Relaxed structures: Mg5STe4

In Mg5STe4, every Mg atom was replaced by Ca or Cd. Each began in the structure of Mg5STe4, and the atoms and the lattice relaxed within its symmetry.

Mg5STe4 (I-4m2), relaxed in LDA (Quantum ESPRESSO):
{"group": "I-4m2", "cell": {"a": 4.432, "c": 30.371}, "sites": [["Mg", "2a", 0, 0, 0], ["Mg", "4e", 0, 0, 0.2131], ["Mg", "4e", 0, 0, 0.3929], ["S", "2c", 0, 0.5, 0.25], ["Te", "4f", 0, 0.5, 0.0535], ["Te", "4f", 0, 0.5, 0.6603]]}

Mg5STe4 (I-4m2), relaxed in LAK (VASP):
{"group": "I-4m2", "cell": {"a": 4.503, "c": 31.41}, "sites": [["Mg", "2a", 0, 0, 0], ["Mg", "4e", 0, 0, 0.2124], ["Mg", "4e", 0, 0, 0.3933], ["S", "2c", 0, 0.5, 0.25], ["Te", "4f", 0, 0.5, 0.0533], ["Te", "4f", 0, 0.5, 0.6598]]}

Ca5STe4 (I-4m2), unstable to distortion according to a learned potential, relaxed in PBEsol (VASP):
{"group": "I-4m2", "cell": {"a": 5.282, "c": 26.399}, "sites": [["Ca", "2a", 0, 0, 0], ["Ca", "4e", 0, 0, 0.2318], ["Ca", "4e", 0, 0, 0.3877], ["S", "2c", 0, 0.5, 0.25], ["Te", "4f", 0, 0.5, 0.0557], ["Te", "4f", 0, 0.5, 0.6709]]}

Ca5STe4 (I-4m2), unstable to distortion according to a learned potential, relaxed in LDA (Quantum ESPRESSO):
{"group": "I-4m2", "cell": {"a": 5.237, "c": 25.479}, "sites": [["Ca", "2a", 0, 0, 0], ["Ca", "4e", 0, 0, 0.232], ["Ca", "4e", 0, 0, 0.3888], ["S", "2c", 0, 0.5, 0.25], ["Te", "4f", 0, 0.5, 0.0551], ["Te", "4f", 0, 0.5, 0.6701]]}

Cd5STe4 (I-4m2), relaxed in LDA (Quantum ESPRESSO):
{"group": "I-4m2", "cell": {"a": 4.471, "c": 31.143}, "sites": [["Cd", "2a", 0, 0, 0], ["Cd", "4e", 0, 0, 0.21], ["Cd", "4e", 0, 0, 0.3947], ["S", "2c", 0, 0.5, 0.25], ["Te", "4f", 0, 0.5, 0.0526], ["Te", "4f", 0, 0.5, 0.6576]]}

Cd5STe4 (I-4m2), relaxed in LAK (VASP):
{"group": "I-4m2", "cell": {"a": 4.639, "c": 32.576}, "sites": [["Cd", "2a", 0, 0, 0], ["Cd", "4e", 0, 0, 0.2096], ["Cd", "4e", 0, 0, 0.3951], ["S", "2c", 0, 0.5, 0.25], ["Te", "4f", 0, 0.5, 0.0524], ["Te", "4f", 0, 0.5, 0.6575]]}
